Relaxed structures from a DFT study of the I2 stacking fault on (0001) in a random wurtzite Al0.917Sc0.083N alloy

They can include metastable forms and reference structures, such as a clean host or a free molecule. Learned potentials proposed many of the starting structures, and made any amorphous part.

The alloy (Al66N72Sc6), relaxed in r2SCAN:
144
Lattice="9.4361 -5.4479 0 0 10.8959 0 -1.5727 -0.908 15.0757" pbc="T T T"
Al 7.864 -2.777 0.24
Al 1.603 2.703 0.244
Al -0.003 0.006 0.268
Al 3.109 -0.008 0.274
Sc 6.3 -0.006 0.326
Al 4.711 2.752 0.259
Al 7.87 2.776 0.274
Al 3.145 5.446 0.28
Al 6.272 5.446 0.291
Al 0.052 5.468 0.257
Al 4.683 8.131 0.281
Al 1.573 8.188 0.287
N 7.746 -2.811 2.132
N 1.689 2.653 2.138
N 0.02 5.584 2.146
N 4.682 -2.752 2.204
N 0 0.006 2.181
N 3.151 -0.016 2.185
N 4.737 2.721 2.171
N 7.861 2.767 2.186
N 3.143 5.446 2.205
N 6.26 5.424 2.216
N 1.585 8.209 2.203
N 6.303 -0.006 2.454
Al 7.842 -4.579 2.789
Al 6.256 -1.902 2.829
Al 3.147 -1.808 2.81
Al 1.587 0.885 2.792
Al 4.666 0.938 2.827
Al 7.923 0.986 2.826
Sc -0.005 3.632 2.787
Al 3.173 3.618 2.787
Al 6.287 3.618 2.803
Al 4.705 6.339 2.839
Al 1.588 6.403 2.797
Al 0.006 9.1 2.802
N 7.886 -4.571 4.686
N 6.296 -2.004 4.697
N 3.147 -1.799 4.715
N 1.539 0.919 4.692
N 4.559 1.003 4.692
N 8.031 1.008 4.691
N 3.119 3.636 4.685
N 6.292 3.601 4.703
N 1.588 6.374 4.696
N 0.02 9.109 4.706
N -0.008 3.642 4.848
N 4.706 6.323 4.785
Sc 6.3 0.01 5.184
Al 7.87 -2.79 5.341
Al 4.696 -2.729 5.325
Al 0.009 0.003 5.307
Al 3.092 0.026 5.31
Al 1.577 2.713 5.332
Al 4.683 2.763 5.315
Al 7.904 2.759 5.324
Al 3.097 5.419 5.284
Al 6.335 5.411 5.278
Al 1.574 8.18 5.297
Al 0.043 5.479 5.358
N 7.863 -2.752 7.228
N 4.711 -2.568 7.226
N 0.033 -0.005 7.211
N 3.127 0.043 7.203
N 1.565 2.694 7.221
N 4.712 2.747 7.218
N 7.891 2.709 7.227
N 2.986 5.353 7.158
N 6.449 5.354 7.151
N 1.569 8.168 7.197
N 6.305 0.051 7.288
N -0.027 5.456 7.257
Sc 4.719 6.308 7.703
Al 7.907 -4.565 7.82
Al 3.098 -1.753 7.791
Al 6.334 -1.767 7.8
Al 1.568 0.911 7.827
Al 4.705 0.925 7.811
Al 0.004 3.622 7.792
Al 3.108 3.599 7.822
Al 6.321 3.599 7.804
Al 1.542 6.356 7.815
Al 0.01 9.086 7.807
Al 7.872 0.924 7.864
N 7.864 -4.547 9.722
N 6.431 -1.754 9.671
N 3.002 -1.73 9.672
N 1.551 0.928 9.723
N 4.693 0.915 9.715
N 0.036 3.623 9.695
N 3.132 3.608 9.721
N 6.289 3.615 9.7
N 1.593 6.367 9.71
N -0.016 9.099 9.702
N 7.889 0.937 9.803
N 4.718 6.209 9.75
Sc 4.711 -2.707 10.278
Al 7.914 -2.719 10.298
Al 0.002 0.006 10.318
Al 3.106 0.031 10.318
Al 6.279 0.012 10.282
Al 1.576 2.718 10.321
Al 4.716 2.73 10.305
Al 7.864 2.777 10.304
Al 0.047 5.423 10.292
Al 3.13 5.405 10.332
Al 6.31 5.411 10.331
Al 1.528 8.183 10.307
N 7.888 -2.726 12.203
N 6.151 -0.085 12.17
N 0.014 0.024 12.219
N 3.123 -0.015 12.224
N 1.602 2.697 12.224
N 4.725 2.739 12.208
N 7.854 2.899 12.18
N 0.14 5.356 12.172
N 3.158 5.434 12.232
N 6.29 5.479 12.233
N 1.545 8.159 12.212
N 4.696 -2.737 12.345
Sc 7.866 0.915 12.72
Al 7.875 -4.536 12.81
Al 6.301 -1.855 12.821
Al 3.105 -1.83 12.836
Al 1.58 0.901 12.817
Al 4.68 0.92 12.792
Al 0.042 3.594 12.814
Al 3.15 3.629 12.824
Al 6.273 3.683 12.826
Al 1.602 6.34 12.82
Al 4.708 6.34 12.837
Al 0.003 9.122 12.82
N 7.883 -4.553 14.729
N 3.031 -1.884 14.735
N 6.419 -1.882 14.724
N 1.594 0.892 14.723
N 4.723 1.027 14.699
N 0.029 3.618 14.736
N 3.135 3.647 14.741
N 6.282 3.669 14.743
N 1.547 6.338 14.741
N 4.694 6.335 14.746
N -0.022 9.085 14.735
N 7.862 0.934 14.802

The alloy (Al66N72Sc6), relaxed in r2SCAN:
144
Lattice="9.4361 -5.4479 0 0 10.8959 0 0 1.816 15.074" pbc="T T T"
Al 3.18 5.429 0.239
Al 7.85 -2.725 0.288
Al 3.134 0.014 0.284
Al 6.253 -0.043 0.275
Al 0.013 0.052 0.257
Al 1.571 2.728 0.273
Al 4.684 2.708 0.262
Sc 7.857 2.722 0.348
Al 0.005 5.389 0.262
Al 6.283 5.473 0.269
Al 1.627 8.209 0.251
Al 4.719 8.171 0.291
N 3.262 5.379 2.136
N 1.602 8.329 2.138
N 7.838 -2.748 2.215
N 9.323 -0.098 2.151
N 3.152 0.037 2.198
N 6.258 -0.029 2.2
N 1.575 2.728 2.184
N 4.728 2.706 2.177
N 6.31 5.441 2.178
N 4.718 8.17 2.214
N 0.005 10.937 2.172
N 7.875 2.717 2.473
Al 9.418 -1.861 2.798
Al 6.283 -1.834 2.84
Al 7.831 0.818 2.834
Al 1.579 0.928 2.804
Al 4.719 0.914 2.804
Al 3.162 3.61 2.789
Al 6.237 3.66 2.835
Al 4.747 6.342 2.79
Al 7.864 6.339 2.799
Sc 1.569 6.368 2.776
Al 3.166 9.132 2.801
Al 0.064 9.161 2.826
N 7.868 0.718 4.701
N 1.593 0.936 4.707
N 4.719 0.925 4.71
N 0.024 3.597 4.692
N 3.113 3.643 4.69
N 6.13 3.726 4.697
N 7.869 6.322 4.7
N 4.694 6.359 4.686
N 3.164 9.099 4.698
N 0.172 9.182 4.691
N 6.281 -1.85 4.788
N 1.566 6.368 4.84
Sc 7.874 2.734 5.178
Al 7.91 -2.765 5.281
Al 3.146 0.008 5.298
Al 6.268 -0.004 5.324
Al 1.583 2.725 5.309
Al 4.664 2.749 5.311
Al 0.009 5.382 5.338
Al 3.15 5.438 5.329
Al 6.257 5.486 5.316
Al 4.671 8.142 5.284
Al 0.042 10.931 5.328
Al 1.618 8.203 5.359
N 8.024 -2.821 7.153
N 3.14 -0.004 7.196
N 6.282 0.157 7.224
N 1.605 2.718 7.212
N 4.698 2.767 7.202
N 0.001 5.421 7.224
N 3.137 5.419 7.22
N 6.285 5.47 7.219
N 4.558 8.075 7.158
N 0.028 10.88 7.231
N 7.879 2.776 7.285
N 1.547 8.179 7.258
Sc 6.292 -1.864 7.696
Al 1.583 0.914 7.81
Al 4.669 0.971 7.788
Al 7.906 0.959 7.796
Al 0.044 3.61 7.818
Al 3.138 3.636 7.824
Al 6.277 3.647 7.809
Al 1.576 6.345 7.794
Al 4.682 6.321 7.824
Al 7.894 6.321 7.809
Al 3.117 9.081 7.815
Al 0.008 9.095 7.865
N 6.29 -1.964 9.74
N 9.434 -1.815 9.721
N 1.557 0.929 9.708
N 4.571 0.995 9.666
N 8 0.973 9.668
N 6.262 3.634 9.713
N 3.117 3.654 9.718
N 1.606 6.346 9.697
N 4.708 6.327 9.726
N 7.862 6.336 9.708
N 3.171 9.093 9.711
N 0.028 9.106 9.805
Al 7.881 -2.755 10.324
Al 3.104 0.013 10.311
Sc 6.279 0.015 10.269
Al 1.568 2.736 10.317
Al 7.85 2.737 10.282
Al 4.668 2.754 10.311
Al 3.146 5.44 10.321
Al 6.291 5.442 10.312
Al 0.043 5.46 10.305
Al 1.626 8.146 10.288
Al 4.709 8.127 10.331
Al 0.003 10.945 10.308
N 7.861 -2.683 12.219
N 3.125 -0.007 12.221
N 7.722 2.643 12.17
N 4.665 2.706 12.211
N 1.569 2.761 12.217
N 3.171 5.421 12.223
N 6.307 5.435 12.221
N 0.003 5.467 12.218
N 9.434 5.611 12.186
N 1.733 8.08 12.163
N 4.747 8.15 12.233
N 6.253 -0.015 12.331
Sc 0.021 9.068 12.716
Al 6.288 -1.823 12.843
Al 9.432 -1.792 12.816
Al 4.684 0.905 12.848
Al 7.834 0.882 12.833
Al 1.578 0.962 12.81
Al 3.133 3.63 12.823
Al 6.228 3.601 12.796
Al 1.612 6.321 12.813
Al 4.734 6.337 12.811
Al 7.853 6.416 12.807
Al 3.195 9.065 12.814
N 9.433 -1.777 14.736
N 1.571 0.94 14.717
N 7.848 0.899 14.74
N 3.12 3.631 14.738
N 6.184 3.554 14.706
N 1.596 6.34 14.731
N 4.743 6.335 14.718
N 7.869 6.477 14.709
N 3.176 9.073 14.736
N 6.28 -1.807 14.761
N 4.677 0.893 14.761
N 0.116 9.015 14.803

The alloy (Al66N72Sc6), relaxed in r2SCAN:
144
Lattice="9.4361 -5.4479 0 0 10.8959 0 1.5727 -0.908 15.0746" pbc="T T T"
Al 1.572 2.673 0.235
Al 4.749 2.703 0.244
Al 3.192 5.475 0.226
Al 7.827 -2.77 0.28
Al 4.714 -2.713 0.276
Al 3.144 0.01 0.282
Al 6.261 -0.013 0.264
Al 7.849 2.754 0.277
Al 6.286 5.44 0.294
Al 9.42 5.451 0.279
Al 1.6 8.228 0.278
Sc 9.455 -0.017 0.358
N 1.453 2.642 2.128
N 4.832 2.657 2.139
N 3.159 5.598 2.118
N 7.828 -2.754 2.204
N 4.724 -2.687 2.194
N 3.146 0.013 2.19
N 6.3 -0.015 2.179
N 7.874 2.728 2.187
N 6.283 5.444 2.215
N 9.406 5.429 2.208
N 1.587 8.224 2.189
N 9.45 -0.007 2.481
Al 9.399 -1.905 2.837
Al 3.157 -1.788 2.81
Al 6.29 -1.809 2.804
Al 1.55 0.873 2.79
Al 4.735 0.889 2.793
Al 7.81 0.941 2.833
Sc 3.138 3.643 2.777
Al 6.313 3.62 2.798
Al 9.436 3.621 2.798
Al 7.849 6.338 2.84
Al 1.635 6.442 2.828
Al 4.728 6.406 2.793
N 9.44 -2.007 4.703
N 3.169 -1.784 4.711
N 6.291 -1.8 4.711
N 1.595 0.879 4.686
N 4.686 0.921 4.693
N 7.703 1.004 4.696
N 6.262 3.636 4.692
N 9.441 3.602 4.7
N 4.731 6.375 4.692
N 1.746 6.459 4.692
N 3.136 3.645 4.841
N 7.851 6.321 4.787
Sc 9.447 0.011 5.176
Al 4.719 -2.716 5.298
Al 7.839 -2.729 5.326
Al 3.154 0.005 5.308
Al 6.237 0.026 5.31
Al 1.581 2.658 5.342
Al 4.72 2.715 5.333
Al 7.83 2.764 5.314
Al 6.239 5.42 5.284
Al 9.482 5.41 5.279
Al 1.616 8.209 5.326
Al 3.189 5.479 5.362
N 7.855 -2.569 7.227
N 3.176 -0.003 7.211
N 6.272 0.043 7.201
N 1.574 2.695 7.228
N 4.708 2.695 7.223
N 7.859 2.747 7.216
N 6.128 5.353 7.158
N 9.597 5.353 7.151
N 1.601 8.157 7.229
N 4.714 8.167 7.197
N 9.452 0.051 7.284
N 3.119 5.455 7.261
Sc 7.864 6.305 7.697
Al 3.155 -1.808 7.807
Al 6.242 -1.752 7.788
Al 9.48 -1.766 7.797
Al 1.616 0.885 7.823
Al 4.712 0.91 7.824
Al 7.851 0.924 7.808
Al 3.148 3.621 7.798
Al 6.255 3.598 7.82
Al 9.466 3.598 7.805
Al 4.688 6.357 7.819
Al 1.581 6.372 7.865
N 3.13 -1.793 9.702
N 9.576 -1.755 9.668
N 6.145 -1.727 9.667
N 1.57 0.904 9.728
N 4.694 0.925 9.718
N 7.84 0.91 9.712
N 3.179 3.622 9.704
N 6.283 3.604 9.719
N 9.434 3.611 9.702
N 7.862 6.201 9.741
N 4.74 6.369 9.717
N 1.6 6.385 9.805
Sc 7.852 -2.714 10.261
Al 3.146 0.01 10.32
Al 6.25 0.032 10.315
Al 9.427 0.009 10.28
Al 1.616 2.732 10.309
Al 4.726 2.714 10.313
Al 7.865 2.719 10.309
Al 3.193 5.424 10.295
Al 6.279 5.4 10.331
Al 9.451 5.407 10.33
Al 1.576 8.228 10.304
Al 4.675 8.19 10.31
N 9.425 -5.426 12.231
N 9.304 -0.094 12.166
N 3.152 0.038 12.222
N 6.263 -0.013 12.218
N 1.578 2.731 12.225
N 4.758 2.69 12.207
N 7.879 2.714 12.218
N 3.288 5.359 12.176
N 6.305 5.422 12.232
N 4.695 8.176 12.217
N 1.572 8.354 12.179
N 7.818 -2.757 12.319
Sc 1.578 6.372 12.718
Al 9.398 -1.861 12.827
Al 3.152 -1.758 12.824
Al 6.262 -1.817 12.841
Al 1.564 0.913 12.81
Al 4.724 0.905 12.819
Al 7.832 0.886 12.798
Al 3.202 3.585 12.797
Al 6.306 3.613 12.817
Al 9.42 3.674 12.828
Al 7.849 6.333 12.843
Al 4.756 6.354 12.804
N 9.345 -1.888 14.732
N 3.146 -1.774 14.742
N 1.549 0.899 14.722
N 4.737 0.895 14.736
N 7.884 0.89 14.712
N 3.267 3.561 14.703
N 6.318 3.616 14.736
N 9.421 3.65 14.745
N 4.722 6.383 14.713
N 6.26 -1.811 14.75
N 7.835 6.324 14.762
N 1.586 6.47 14.799

The alloy (Al66N72Sc6), relaxed in r2SCAN:
144
Lattice="9.4361 -5.4479 0 0 10.8959 0 0 -1.816 15.0765" pbc="T T T"
Al 6.266 -1.853 0.237
Al 9.427 -1.84 0.226
Al 1.567 0.881 0.234
Al 4.658 0.923 0.247
Sc 7.842 0.906 0.208
Al 3.17 3.65 0.228
Al 7.868 -4.555 0.258
Al 3.147 -1.823 0.255
Al 6.271 3.667 0.257
Al 1.631 6.357 0.253
Al 4.736 6.353 0.274
Al 0.03 9.103 0.263
N 9.321 -1.744 2.129
N 1.565 0.773 2.128
N 3.268 3.707 2.125
N 7.868 -4.56 2.171
N 3.151 -1.841 2.172
N 6.264 -1.808 2.169
N 4.688 0.917 2.154
N 6.319 3.641 2.186
N 9.433 3.606 2.181
N 1.603 6.357 2.161
N 4.753 6.37 2.198
N 7.839 0.912 2.292
Al 7.827 -2.739 2.749
Al 9.43 -5.488 2.777
Al 4.718 -2.719 2.789
Al 3.143 -0.035 2.772
Al 6.243 0.01 2.784
Sc 1.577 2.728 2.78
Al 4.75 2.729 2.767
Al 7.868 2.722 2.812
Al 6.304 5.446 2.815
Al 0.015 5.488 2.777
Al 3.18 5.478 2.78
Al 1.579 8.166 2.781
N 7.868 -2.853 4.652
N 4.714 -2.709 4.707
N 0.018 -0.019 4.686
N 3.115 0.01 4.687
N 6.155 0.068 4.675
N 4.696 2.724 4.678
N 7.87 2.708 4.72
N 0.138 5.518 4.67
N 3.157 5.46 4.691
N 1.589 8.191 4.7
N 6.288 5.426 4.783
N 1.567 2.734 4.857
Al 9.432 -3.679 5.334
Al 6.28 -3.618 5.312
Al 1.579 -0.907 5.309
Al 4.669 -0.883 5.31
Sc 7.868 -0.888 5.3
Al 3.149 1.804 5.338
Al 6.26 1.843 5.31
Al 4.674 4.511 5.289
Al 7.912 4.509 5.298
Al 0.038 7.284 5.322
Al 3.147 7.268 5.301
Al 1.606 4.569 5.36
N 9.425 -3.653 7.23
N 6.292 -3.463 7.222
N 1.603 -0.913 7.213
N 4.702 -0.861 7.207
N 3.136 1.786 7.228
N 6.284 1.829 7.22
N 4.56 4.443 7.161
N 8.023 4.448 7.166
N 0.028 7.239 7.233
N 3.143 7.259 7.199
N 1.541 4.552 7.266
N 7.878 -0.854 7.362
Sc 6.291 5.407 7.695
Al 4.671 -2.658 7.788
Al 7.906 -2.679 7.84
Al 0.043 -0.02 7.825
Al 3.137 0.004 7.828
Al 6.266 0.021 7.846
Al 1.574 2.714 7.794
Al 4.682 2.689 7.825
Al 7.893 2.688 7.805
Al 3.117 5.448 7.817
Al 1.583 8.177 7.808
Al 0.017 5.468 7.903
N 7.998 -2.663 9.71
N 4.571 -2.635 9.668
N 0 -0.005 9.729
N 3.117 0.022 9.724
N 6.26 0.005 9.745
N 1.605 2.713 9.701
N 4.705 2.697 9.725
N 7.862 2.702 9.704
N 6.294 5.293 9.739
N 3.171 5.461 9.713
N 1.559 8.192 9.705
N 0.029 5.473 9.84
Sc 6.269 -3.628 10.276
Al 1.572 -0.901 10.325
Al 4.663 -0.878 10.325
Al 7.846 -0.894 10.32
Al 0.051 1.818 10.317
Al 3.147 1.809 10.328
Al 6.288 1.823 10.318
Al 1.634 4.51 10.302
Al 4.709 4.495 10.332
Al 7.882 4.501 10.334
Al 0.004 7.324 10.311
Al 3.104 7.276 10.314
N 7.716 -0.985 12.231
N 1.579 -0.881 12.225
N 4.666 -0.921 12.222
N 0.017 1.814 12.222
N 3.173 1.792 12.233
N 6.3 1.828 12.216
N 1.743 4.444 12.176
N 4.746 4.524 12.228
N 7.863 4.562 12.239
N 3.132 7.255 12.223
N 0.001 7.448 12.179
N 6.244 -3.664 12.327
Sc 0.04 5.464 12.697
Al 7.837 -2.786 12.812
Al 4.691 -2.722 12.848
Al 0.003 -0.001 12.827
Al 3.131 0.003 12.833
Al 6.209 0.012 12.801
Al 1.611 2.689 12.825
Al 4.728 2.724 12.823
Al 7.854 2.761 12.831
Al 3.203 5.434 12.826
Al 6.289 5.424 12.849
Al 1.587 8.214 12.82
N 7.85 -2.871 14.679
N 4.703 -2.713 14.746
N 0.006 -0.026 14.735
N 3.103 0.014 14.735
N 6.137 0.085 14.686
N 1.575 2.719 14.733
N 7.87 2.713 14.736
N 4.721 2.754 14.719
N 3.192 5.449 14.733
N 1.593 8.172 14.715
N 6.293 5.411 14.753
N 0.133 5.51 14.752

The alloy (Al66N72Sc6), relaxed in r2SCAN:
144
Lattice="9.4361 -5.4479 0 0 10.8959 0 1.5727 0.908 15.0757" pbc="T T T"
Sc 7.845 0.915 0.211
Al 3.142 3.601 0.226
Al 6.251 3.668 0.237
Al 1.594 6.374 0.233
Al 4.743 6.369 0.238
Al 3.152 9.082 0.246
Al 6.291 -1.855 0.25
Al 9.457 -1.863 0.254
Al 1.574 0.897 0.262
Al 4.672 0.909 0.258
Al 9.454 3.675 0.255
Al 7.875 6.357 0.266
N 3.144 3.492 2.12
N 6.269 3.647 2.148
N 1.46 6.417 2.138
N 4.834 6.431 2.134
N 6.319 -1.799 2.187
N 9.444 -1.842 2.172
N 1.571 0.873 2.177
N 4.725 0.883 2.176
N 9.417 3.652 2.175
N 7.892 6.365 2.19
N 3.158 9.085 2.152
N 7.844 0.921 2.3
Al 7.871 -2.726 2.809
Al 3.15 -0.008 2.783
Al 6.283 -0.001 2.818
Al 9.412 -0.028 2.783
Al 1.573 2.676 2.771
Al 4.725 2.691 2.768
Al 7.831 2.759 2.784
Sc 3.15 5.443 2.786
Al 9.44 5.441 2.791
Al 6.321 5.458 2.77
Al 1.572 8.213 2.751
Al 4.741 8.206 2.772
N 9.451 -0.146 4.678
N 3.16 0.015 4.701
N 6.28 0.009 4.731
N 1.596 2.698 4.681
N 4.694 2.735 4.684
N 7.74 2.814 4.676
N 9.441 5.426 4.702
N 6.267 5.452 4.68
N 1.692 8.242 4.65
N 4.719 8.186 4.686
N 7.856 -2.748 4.779
N 3.139 5.455 4.861
Al 9.485 -3.666 5.289
Al 4.714 -0.907 5.31
Al 7.852 -0.9 5.321
Al 3.157 1.814 5.307
Al 6.251 1.846 5.307
Sc 9.435 1.827 5.302
Al 1.575 4.483 5.343
Al 4.724 4.53 5.34
Al 7.833 4.578 5.314
Al 6.239 7.238 5.287
Al 1.605 10.005 5.315
Al 3.168 7.294 5.352
N 9.597 -3.727 7.159
N 4.713 -0.915 7.205
N 7.865 -0.744 7.229
N 3.179 1.81 7.211
N 6.28 1.865 7.205
N 1.566 4.515 7.236
N 4.711 4.51 7.229
N 7.857 4.559 7.223
N 6.129 7.17 7.161
N 1.599 9.962 7.229
N 3.109 7.277 7.262
N 9.45 1.87 7.364
Sc 7.864 -2.77 7.697
Al 3.154 0.004 7.807
Al 9.481 0.041 7.839
Al 6.244 0.065 7.787
Al 1.618 2.7 7.823
Al 4.712 2.727 7.826
Al 7.841 2.749 7.846
Al 3.147 5.438 7.794
Al 6.253 5.415 7.827
Al 9.466 5.413 7.806
Al 4.686 8.172 7.819
Al 1.588 8.193 7.905
N 7.866 -2.879 9.742
N 3.131 0.019 9.703
N 6.144 0.088 9.667
N 9.573 0.061 9.708
N 1.573 2.718 9.725
N 4.69 2.745 9.721
N 7.834 2.731 9.745
N 3.178 5.438 9.7
N 6.277 5.422 9.728
N 9.434 5.427 9.704
N 4.743 8.185 9.716
N 1.601 8.199 9.846
Al 9.457 -3.671 10.333
Al 4.676 -0.894 10.316
Sc 7.844 -0.902 10.275
Al 3.144 1.822 10.321
Al 6.238 1.844 10.321
Al 9.417 1.826 10.32
Al 1.624 4.541 10.316
Al 4.718 4.532 10.327
Al 7.86 4.548 10.321
Al 3.207 7.233 10.303
Al 6.281 7.219 10.336
Al 1.576 10.053 10.313
N 9.44 -3.607 12.233
N 4.705 -0.913 12.229
N 9.287 1.733 12.231
N 3.152 1.842 12.217
N 6.243 1.798 12.214
N 1.592 4.536 12.222
N 4.742 4.511 12.233
N 7.868 4.554 12.222
N 3.315 7.166 12.176
N 6.318 7.249 12.235
N 1.573 10.183 12.181
N 7.828 -0.936 12.328
Sc 1.606 8.194 12.678
Al 7.87 -2.743 12.84
Al 9.422 -0.064 12.827
Al 6.273 0.001 12.849
Al 3.158 0.05 12.829
Al 1.581 2.721 12.826
Al 4.708 2.715 12.824
Al 7.781 2.732 12.798
Al 3.183 5.412 12.827
Al 6.289 5.445 12.827
Al 9.423 5.493 12.832
Al 4.77 8.16 12.825
N 7.88 -2.752 14.735
N 9.454 -0.149 14.707
N 3.164 0.017 14.73
N 6.295 0.002 14.748
N 1.588 2.693 14.732
N 4.687 2.706 14.718
N 7.709 2.804 14.681
N 3.146 5.447 14.736
N 6.26 5.472 14.729
N 9.427 5.452 14.738
N 4.749 8.177 14.732
N 1.685 8.262 14.723

The alloy (Al66N72Sc6), relaxed in r2SCAN:
144
Lattice="9.4361 -5.4479 0 0 10.8959 0 -1.5727 0.908 15.0709" pbc="T T T"
Al 6.277 -1.87 0.243
Sc 7.822 0.921 0.173
Al 0.017 3.559 0.227
Al 3.132 3.639 0.246
Al 6.251 3.666 0.249
Al 1.652 6.377 0.238
Al 3.163 -1.809 0.269
Al 1.572 0.901 0.266
Al 4.659 0.925 0.263
Al 7.87 6.332 0.26
Al 4.729 6.357 0.276
Al 0.037 9.118 0.255
N 0 3.493 2.123
N 1.704 6.429 2.135
N 3.175 -1.799 2.194
N 6.285 -1.844 2.167
N 1.582 0.888 2.181
N 4.689 0.917 2.182
N 7.731 0.982 2.245
N 3.126 3.642 2.152
N 6.272 3.648 2.168
N 7.864 6.321 2.175
N 4.744 6.36 2.199
N 0.02 9.101 2.162
Al 7.858 -2.768 2.764
Al 0.008 0.004 2.791
Al 3.143 0.004 2.795
Al 6.238 -0.032 2.78
Al 1.581 2.693 2.774
Al 4.689 2.743 2.757
Al 7.867 2.786 2.776
Sc 0.01 5.447 2.795
Al 3.18 5.449 2.777
Al 6.297 5.439 2.788
Al 1.599 8.205 2.773
Al 4.723 8.165 2.816
N 7.883 -2.746 4.677
N 6.281 -0.148 4.676
N 0.018 0.025 4.706
N 3.141 0.014 4.712
N 1.551 2.737 4.688
N 4.604 2.796 4.654
N 7.99 2.814 4.67
N 3.123 5.443 4.686
N 6.298 5.424 4.7
N 1.577 8.185 4.687
N 4.708 8.144 4.784
N -0.008 5.458 4.868
Al 7.855 -0.961 5.337
Al 1.572 -0.903 5.303
Al 4.698 -0.904 5.325
Al 0.01 1.822 5.308
Al 3.109 1.844 5.301
Sc 6.301 1.825 5.299
Al 1.577 4.529 5.344
Al 4.693 4.566 5.307
Al 7.9 4.568 5.325
Al 3.093 7.232 5.288
Al 6.338 7.229 5.288
Al 0.024 7.299 5.356
N 7.85 -0.931 7.234
N 4.715 -0.745 7.232
N 0.031 1.813 7.211
N 3.135 1.865 7.201
N 1.563 4.511 7.231
N 7.89 4.518 7.236
N 4.713 4.553 7.218
N 2.982 7.168 7.161
N 6.451 7.167 7.158
N 1.57 9.984 7.2
N -0.036 7.279 7.265
N 6.305 1.869 7.362
Sc 4.718 8.125 7.694
Al 7.906 -2.746 7.823
Al 0.01 0.007 7.806
Al 6.331 0.042 7.841
Al 3.098 0.067 7.788
Al 1.567 2.728 7.824
Al 4.697 2.745 7.848
Al -0.001 5.439 7.792
Al 3.109 5.412 7.822
Al 6.32 5.412 7.807
Al 1.541 8.173 7.817
Al 7.878 2.746 7.906
N 7.863 -2.731 9.726
N -0.013 0.02 9.702
N 2.999 0.09 9.666
N 6.423 0.062 9.713
N 1.546 2.746 9.718
N 4.689 2.729 9.749
N 0.031 5.439 9.7
N 3.132 5.42 9.722
N 6.289 5.425 9.704
N 4.721 8.017 9.738
N 1.598 8.186 9.713
N 7.891 2.75 9.846
Sc 4.696 -0.905 10.278
Al 7.914 -0.907 10.316
Al 0.001 1.823 10.319
Al 3.089 1.845 10.322
Al 6.273 1.827 10.328
Al 1.573 4.533 10.324
Al 4.714 4.549 10.318
Al 7.869 4.603 10.314
Al 0.062 7.235 10.302
Al 3.136 7.217 10.33
Al 6.309 7.223 10.331
Al 1.532 10.004 10.313
N 6.289 -3.613 12.23
N 7.882 -0.915 12.221
N 6.146 1.736 12.247
N 0.011 1.842 12.215
N 3.091 1.801 12.216
N 1.596 4.515 12.23
N 4.721 4.556 12.216
N 7.87 4.73 12.185
N 0.174 7.171 12.175
N 3.174 7.245 12.226
N 1.563 9.986 12.222
N 4.678 -0.941 12.335
Sc 7.909 2.744 12.695
Al 7.869 -2.737 12.814
Al 6.274 -0.071 12.827
Al 0.021 0.051 12.829
Al 1.559 2.725 12.832
Al 4.627 2.739 12.79
Al 0.037 5.415 12.821
Al 3.144 5.447 12.829
Al 6.278 5.485 12.828
Al 4.719 8.143 12.846
Al 1.636 8.167 12.818
Al 3.124 0.005 12.851
N 7.872 -2.78 14.71
N 6.3 -0.161 14.706
N 0.035 0.019 14.731
N 1.532 2.735 14.734
N 4.544 2.816 14.667
N 6.288 5.43 14.731
N -0.007 5.453 14.725
N 3.118 5.474 14.733
N 4.722 8.123 14.747
N 1.633 8.195 14.717
N 3.148 0.016 14.751
N -1.436 8.242 14.753
